Relaxed surfaces of Cs3C8 (R-3m)

Miller indices refer to the conventional cell with roughly a = 5.0 Å, c = 46.0 Å. A slab's termination, or an adsorbate's site, needn't be the most stable one. Unless it was free, the lattice is the bulk crystal's, which may come from another functional.

A (0001) slab with C8Cs2 beyond the crystal's formula (16 C and 5 Cs atoms), relaxed in r2SCAN+rVV10:
21
Lattice="4.9551 0 0 -2.4776 4.2913 0 0 0 37.7814" pbc="T T F"
Cs 0 0 8.19
C 1.238 0.715 11.177
C 3.717 0.715 11.177
C 0 1.429 11.177
C 2.478 1.43 11.178
C 0 2.861 11.177
C 2.478 2.862 11.177
C -1.24 3.577 11.177
C 1.24 3.577 11.177
Cs 0 0 14.165
Cs 2.478 1.43 18.891
Cs 0 2.861 23.617
C 0 0 26.604
C 0 1.432 26.604
C 2.478 1.43 26.604
C -1.238 2.146 26.604
C 1.238 2.146 26.604
C -1.238 3.576 26.604
C 1.238 3.576 26.604
C 0 4.29 26.604
Cs 0 2.861 29.591

A (0001) slab with Cs3 beyond the crystal's formula (8 C and 6 Cs atoms), relaxed in r2SCAN+rVV10:
14
Lattice="4.9551 0 0 -2.4776 4.2913 0 0 0 41.2587" pbc="T T F"
Cs 0 0 8.233
Cs 2.478 1.43 12.901
Cs 0 2.861 17.628
C 0 0 20.629
C 0 1.431 20.629
C 2.478 1.43 20.629
C -1.238 2.146 20.629
C 1.238 2.146 20.629
C -1.238 3.576 20.629
C 1.238 3.576 20.629
C 0 4.29 20.629
Cs 0 2.861 23.631
Cs 0 0 28.358
Cs 2.478 1.43 33.025

A (0001) slab with Cs beyond the crystal's formula (8 C and 4 Cs atoms), relaxed in r2SCAN+rVV10:
12
Lattice="4.9551 0 0 -2.4776 4.2913 0 0 0 31.8067" pbc="T T F"
Cs 0 0 8.183
Cs 2.478 1.43 12.908
C 0 0 15.903
C 2.478 0.001 15.903
C 1.24 0.716 15.903
C 3.716 0.716 15.903
C 1.24 2.145 15.903
C 3.716 2.145 15.903
C 0 2.861 15.903
C 2.478 2.86 15.903
Cs 2.478 1.43 18.899
Cs 0 2.861 23.624

A (0001) slab with Cs4 beyond the crystal's formula (16 C and 10 Cs atoms), relaxed in r2SCAN+rVV10:
26
Lattice="4.9551 0 0 0 8.5826 0 0 0 41.2587" pbc="T T F"
Cs 0 1.296 8.554
Cs 0 5.598 11.984
Cs 2.478 1.307 13.402
Cs 2.478 7.084 17.614
Cs 0 2.926 17.673
C 0 0.001 20.624
C 2.478 0 20.62
C 0 1.431 20.639
C 2.478 1.43 20.635
C 1.238 2.146 20.642
C 3.717 2.146 20.642
C 1.238 3.574 20.643
C 3.717 3.574 20.643
C 0 4.29 20.639
C 2.478 4.291 20.635
C 0 5.721 20.624
C 2.478 5.723 20.62
C 1.24 6.438 20.616
C 3.715 6.438 20.616
C 1.24 7.867 20.616
C 3.715 7.867 20.616
Cs 0 2.929 23.645
Cs 2.478 7.087 23.586
Cs 0 0.123 27.857
Cs 2.478 4.415 29.275
Cs 2.478 0.135 32.705

A (0001) slab with Cs8 beyond the crystal's formula (16 C and 14 Cs atoms), relaxed in r2SCAN+rVV10:
30
Lattice="4.9551 0 0 0 8.5826 0 0 0 53.2081" pbc="T T F"
Cs 0 1.256 9.464
Cs 2.478 5.55 12.362
Cs 0 1.264 14.599
Cs 0 5.572 17.822
Cs 2.478 1.285 19.391
Cs 0 2.922 23.647
Cs 2.478 7.08 23.589
C 0 0.001 26.599
C 2.478 0 26.595
C 0 1.43 26.614
C 2.478 1.43 26.609
C 1.238 2.146 26.617
C 3.717 2.146 26.617
C 1.238 3.574 26.617
C 3.717 3.574 26.617
C 0 4.29 26.613
C 2.478 4.292 26.61
C 0 5.721 26.599
C 2.478 5.723 26.595
C 1.24 6.438 26.591
C 3.715 6.438 26.591
C 1.24 7.867 26.591
C 3.715 7.867 26.591
Cs 0 2.933 29.62
Cs 2.478 7.091 29.561
Cs 0 0.146 33.817
Cs 2.478 4.441 35.387
Cs 2.478 0.167 38.609
Cs 0 4.463 40.846
Cs 2.478 0.174 43.744

A (0001) slab with Cs5 beyond the crystal's formula (8 C and 8 Cs atoms), relaxed in r2SCAN+rVV10:
16
Lattice="4.9551 0 0 -2.4776 4.2913 0 0 0 53.2081" pbc="T T F"
Cs 0 0 9.336
Cs 0 0 14.177
Cs 2.478 1.43 18.876
Cs 0 2.861 23.61
C 0 0 26.604
C 0 1.432 26.604
C 2.478 1.43 26.604
C -1.238 2.146 26.604
C 1.238 2.146 26.604
C -1.238 3.575 26.604
C 1.238 3.575 26.604
C 0 4.29 26.604
Cs 0 2.861 29.598
Cs 0 0 34.333
Cs 2.478 1.43 39.031
Cs 2.478 1.43 43.872

A (0001) slab with C16Cs2 beyond the crystal's formula (32 C and 8 Cs atoms), relaxed in r2SCAN+rVV10:
40
Lattice="4.9551 0 0 0 8.5826 0 0 0 37.7814" pbc="T T F"
Cs 0 8.52 8.189
C 2.478 2.782 11.131
C 1.24 3.497 11.126
C 3.715 3.497 11.126
C 1.24 4.923 11.125
C 3.715 4.923 11.125
C 2.478 5.638 11.13
C 1.239 0.635 11.163
C 3.716 0.635 11.163
C 0 1.352 11.162
C 2.478 1.353 11.163
C 0 2.782 11.154
C 0 5.638 11.152
C 0 7.068 11.16
C 2.478 7.067 11.161
C 1.239 7.785 11.162
C 3.716 7.785 11.162
Cs 2.478 4.214 14.129
Cs 0 8.504 14.17
Cs 2.478 1.43 18.891
Cs 0 5.722 18.891
Cs 0 2.939 23.611
Cs 2.478 7.229 23.653
C 0 0.079 26.628
C 0 1.509 26.619
C 2.478 1.508 26.619
C 1.239 2.226 26.618
C 3.716 2.226 26.618
C 1.239 3.658 26.619
C 3.716 3.658 26.619
C 0 4.376 26.621
C 2.478 4.376 26.62
C 0 5.805 26.629
C 2.478 0.079 26.65
C 2.478 5.806 26.652
C 1.24 6.52 26.656
C 3.715 6.52 26.656
C 1.24 7.946 26.655
C 3.715 7.946 26.655
Cs 0 2.923 29.592
